Relaxed structures from a DFT study of Mo on Te's site in free-standing monolayer 2H-MoTe2

They can include metastable forms and reference structures, such as a clean host or a free molecule. Learned potentials proposed many of the starting structures, and made any amorphous part.

A slab (Mo37Te71), relaxed in rev-vdW-DF2:
108
Lattice="21.2289 0 0 -10.6145 18.3848 0 0 0 20" pbc="T T F"
Te 3.74 1.981 8.049
Te 17.488 1.981 8.048
Te 7.164 2.019 8.24
Te 14.065 2.019 8.24
Te -1.798 5.162 8.209
Te 1.798 5.163 8.208
Te 10.614 2.022 8.273
Te 5.346 5.114 8.27
Te 8.864 5.126 8.283
Te 12.365 5.126 8.283
Te 15.883 5.114 8.27
Te -3.563 8.162 8.326
Te 0 8.154 8.308
Te 3.563 8.162 8.326
Te 7.091 8.205 8.31
Te 10.615 8.215 8.318
Te 14.138 8.205 8.31
Te -5.322 11.246 8.337
Te -1.775 11.199 8.333
Te 1.775 11.199 8.333
Te 5.322 11.246 8.337
Te 8.855 11.282 8.332
Te 12.374 11.282 8.332
Te -7.087 14.323 8.311
Te -3.533 14.266 8.311
Te 0 14.251 8.318
Te 3.532 14.266 8.311
Te 7.087 14.324 8.311
Te 10.614 14.372 8.348
Te -5.272 17.329 8.287
Te -1.749 17.318 8.277
Te 1.749 17.318 8.276
Te 5.272 17.329 8.287
Te -8.857 17.436 8.283
Te 8.857 17.436 8.283
Te 0 2.177 8.356
Mo 2.123 3.047 9.897
Mo 19.104 3.045 9.897
Mo 3.58 0.08 10.037
Mo 17.648 0.081 10.038
Mo 5.378 3.025 10.028
Mo 15.851 3.025 10.028
Mo 0 0.126 10.089
Mo 8.869 3.065 10.083
Mo 12.36 3.065 10.083
Mo 0.001 6.105 10.098
Mo 3.554 6.073 10.087
Mo 7.099 6.143 10.095
Mo 10.615 6.15 10.104
Mo 14.13 6.143 10.095
Mo 17.675 6.073 10.087
Mo -1.766 9.142 10.135
Mo 1.766 9.143 10.135
Mo 5.323 9.193 10.136
Mo 8.847 9.227 10.133
Mo 12.382 9.227 10.133
Mo 15.906 9.193 10.136
Mo -3.536 12.239 10.139
Mo 0 12.214 10.138
Mo 3.536 12.24 10.14
Mo -7.087 12.296 10.143
Mo 7.087 12.296 10.143
Mo 10.615 12.307 10.145
Mo -5.298 15.302 10.115
Mo -1.766 15.298 10.115
Mo 1.766 15.298 10.115
Mo 5.298 15.302 10.115
Mo -8.815 15.414 10.118
Mo 8.815 15.414 10.118
Mo -3.495 18.38 10.075
Mo 0 18.36 10.091
Mo 3.494 18.379 10.075
Mo -0.001 2.771 11.073
Te 3.612 2.047 11.89
Te 7.11 2.033 11.886
Te 10.614 2.029 11.898
Te 14.119 2.033 11.886
Te 17.617 2.046 11.891
Te -1.755 4.979 11.887
Te 1.756 4.979 11.887
Te 5.345 5.059 11.868
Te 8.858 5.105 11.904
Te 12.371 5.105 11.905
Te 15.884 5.058 11.868
Te -3.554 8.11 11.92
Te 0 8.112 11.945
Te 3.554 8.111 11.92
Te 7.091 8.168 11.936
Te 10.615 8.187 11.93
Te 14.138 8.168 11.936
Te -5.32 11.241 11.945
Te -1.774 11.193 11.945
Te 1.774 11.193 11.945
Te 5.32 11.241 11.945
Te -3.535 14.294 11.937
Te 0 14.275 11.929
Te 3.534 14.294 11.937
Te -7.085 14.357 11.945
Te 7.085 14.357 11.946
Te 10.614 14.403 11.917
Te -5.299 17.388 11.866
Te -1.762 17.352 11.91
Te 1.762 17.352 11.911
Te 5.299 17.388 11.866
Te -8.847 17.539 11.893
Te 8.846 17.539 11.893
Te 8.852 11.273 11.952
Te 12.377 11.273 11.952

A slab (Mo37Te71, charge -1, net moment 1 μB), relaxed in rev-vdW-DF2:
108
Lattice="21.2289 0 0 -10.6145 18.3848 0 0 0 20" pbc="T T F"
Te -1.811 5.297 8.057
Te -8.7 17.231 8.056
Te 17.648 2.036 8.224
Te -3.554 8.249 8.242
Te -7.017 14.246 8.243
Te 8.82 17.333 8.226
Te -0.116 1.976 8.27
Te 3.46 2.016 8.278
Te 7.046 2.038 8.305
Te 10.599 2.047 8.33
Te 14.153 2.059 8.322
Te 1.708 5.053 8.277
Te 5.242 5.069 8.336
Te 8.802 5.091 8.326
Te 12.353 5.101 8.305
Te 15.904 5.127 8.266
Te 3.52 8.147 8.306
Te 7.041 8.141 8.326
Te 0.011 8.216 8.276
Te 10.581 8.152 8.31
Te 14.134 8.176 8.28
Te -5.288 11.246 8.269
Te 5.303 11.22 8.33
Te 8.825 11.212 8.306
Te 12.379 11.216 8.28
Te -1.741 11.274 8.273
Te 1.792 11.256 8.306
Te -3.49 14.304 8.272
Te 0.039 14.321 8.312
Te 3.568 14.314 8.328
Te 7.092 14.292 8.321
Te 10.624 14.275 8.266
Te -5.262 17.35 8.276
Te -1.74 17.372 8.306
Te 1.797 17.382 8.328
Te 5.328 17.375 8.316
Mo -1.888 3.347 9.91
Mo -10.423 18.142 9.91
Mo -0.082 6.134 10.033
Mo -3.539 6.2 10.026
Mo -8.784 15.285 10.027
Mo -7.112 18.308 10.033
Mo 10.629 0.003 10.132
Mo 14.187 0.014 10.134
Mo 17.713 0.015 10.117
Mo 1.624 2.982 10.07
Mo 5.239 2.997 10.109
Mo 8.807 3.051 10.133
Mo 12.376 3.073 10.127
Mo 15.959 3.099 10.082
Mo 3.446 6.102 10.109
Mo 7.03 6.102 10.135
Mo 10.587 6.114 10.124
Mo 14.137 6.138 10.089
Mo -5.315 9.215 10.079
Mo -1.779 9.234 10.07
Mo 1.776 9.209 10.107
Mo 5.278 9.166 10.133
Mo 8.819 9.176 10.124
Mo 12.367 9.183 10.097
Mo -7.061 12.238 10.079
Mo 7.08 12.247 10.128
Mo 10.616 12.238 10.089
Mo -3.516 12.269 10.087
Mo 0.016 12.271 10.11
Mo 3.548 12.267 10.133
Mo -5.275 15.291 10.07
Mo -1.748 15.327 10.11
Mo 1.799 15.338 10.134
Mo 5.338 15.344 10.134
Mo 8.895 15.336 10.082
Mo -3.52 18.383 10.107
Mo -0.631 1.677 11.155
Te 3.372 1.961 11.876
Te 7.018 2.022 11.933
Te 10.604 2.049 11.936
Te 14.198 2.082 11.915
Te 17.801 2.099 11.905
Te 1.616 5.004 11.878
Te 5.216 5.054 11.91
Te 8.81 5.093 11.939
Te 12.384 5.119 11.924
Te -1.797 5.162 11.884
Te 15.949 5.155 11.869
Te 3.492 8.131 11.932
Te 7.047 8.147 11.94
Te -3.542 8.199 11.877
Te -0.023 8.164 11.864
Te 10.603 8.164 11.921
Te 14.152 8.18 11.896
Te -5.294 11.243 11.894
Te -1.762 11.246 11.906
Te 1.77 11.239 11.929
Te 5.308 11.223 11.936
Te 8.856 11.229 11.924
Te 12.391 11.23 11.896
Te -7.053 14.282 11.876
Te -3.525 14.299 11.906
Te 0.017 14.309 11.925
Te 3.57 14.313 11.942
Te 7.134 14.319 11.915
Te 10.67 14.299 11.87
Te -8.81 17.311 11.886
Te -5.324 17.347 11.864
Te -1.765 17.362 11.929
Te 1.796 17.384 11.942
Te 5.351 17.389 11.944
Te 8.95 17.433 11.902

A slab (Mo37Te71, charge -2, net moment 2 μB), relaxed in rev-vdW-DF2:
108
Lattice="21.2289 0 0 -10.6145 18.3848 0 0 0 20" pbc="T T F"
Te -1.805 5.307 8.052
Te -8.689 17.231 8.05
Te 17.654 2.033 8.236
Te -3.551 8.259 8.239
Te -7.005 14.244 8.238
Te 8.817 17.337 8.235
Te -0.113 1.977 8.282
Te 3.467 2.019 8.279
Te 7.051 2.037 8.308
Te 10.6 2.045 8.34
Te 14.149 2.049 8.319
Te 1.712 5.056 8.28
Te 5.246 5.072 8.344
Te 8.807 5.093 8.331
Te 12.361 5.098 8.312
Te 15.921 5.116 8.292
Te 7.045 8.145 8.331
Te 0.012 8.218 8.287
Te 3.521 8.151 8.308
Te 10.587 8.155 8.32
Te 14.14 8.176 8.285
Te -5.285 11.248 8.28
Te 5.302 11.222 8.34
Te 8.826 11.22 8.312
Te 12.381 11.222 8.285
Te -1.74 11.276 8.275
Te 1.788 11.256 8.309
Te -3.488 14.303 8.275
Te 0.034 14.319 8.317
Te 3.558 14.309 8.332
Te 7.079 14.294 8.319
Te 10.622 14.295 8.292
Te -5.26 17.35 8.287
Te -1.741 17.369 8.309
Te 1.787 17.375 8.333
Te 5.307 17.363 8.313
Mo -1.875 3.367 9.91
Mo -10.405 18.139 9.908
Mo -0.082 6.131 10.036
Mo -3.511 6.227 10.029
Mo -8.744 15.295 10.029
Mo -7.115 18.314 10.035
Mo 7.103 0 10.111
Mo 14.172 0.008 10.138
Mo 1.638 2.987 10.075
Mo 5.249 2.995 10.112
Mo 8.807 3.053 10.138
Mo 12.384 3.068 10.133
Mo 15.945 3.064 10.089
Mo 3.45 6.112 10.112
Mo 7.036 6.105 10.139
Mo 10.592 6.114 10.129
Mo 14.138 6.142 10.093
Mo -5.309 9.212 10.084
Mo -1.784 9.243 10.075
Mo 1.782 9.215 10.111
Mo 5.278 9.164 10.138
Mo 8.821 9.181 10.129
Mo 12.377 9.189 10.102
Mo -7.06 12.245 10.084
Mo 10.619 12.237 10.093
Mo -3.509 12.273 10.092
Mo 0.013 12.27 10.115
Mo 3.537 12.265 10.137
Mo 7.08 12.255 10.132
Mo -5.271 15.281 10.075
Mo -1.751 15.326 10.115
Mo 1.789 15.332 10.138
Mo 5.323 15.334 10.138
Mo 8.856 15.343 10.089
Mo 0.007 18.379 10.137
Mo 7.061 18.377 10.112
Mo -0.622 1.682 11.147
Te 3.376 1.966 11.881
Te 7.022 2.022 11.938
Te 10.605 2.047 11.935
Te 14.193 2.068 11.928
Te 17.813 2.089 11.893
Te 1.621 5.004 11.879
Te 5.218 5.055 11.908
Te 8.814 5.096 11.943
Te 12.391 5.117 11.927
Te 15.965 5.145 11.852
Te -1.791 5.165 11.894
Te 3.493 8.134 11.938
Te 7.051 8.15 11.943
Te -3.536 8.207 11.89
Te -0.021 8.164 11.861
Te 10.609 8.168 11.921
Te 14.158 8.179 11.901
Te -5.292 11.244 11.893
Te -1.762 11.248 11.913
Te 1.766 11.238 11.936
Te 5.306 11.225 11.935
Te 8.858 11.237 11.927
Te 12.393 11.236 11.901
Te -7.044 14.283 11.89
Te -3.523 14.299 11.913
Te 0.012 14.306 11.93
Te 3.56 14.308 11.947
Te 7.119 14.322 11.928
Te 10.669 14.319 11.851
Te -8.805 17.315 11.892
Te -5.324 17.348 11.86
Te -1.768 17.359 11.936
Te 1.788 17.378 11.947
Te 5.334 17.379 11.95
Te 8.947 17.447 11.893
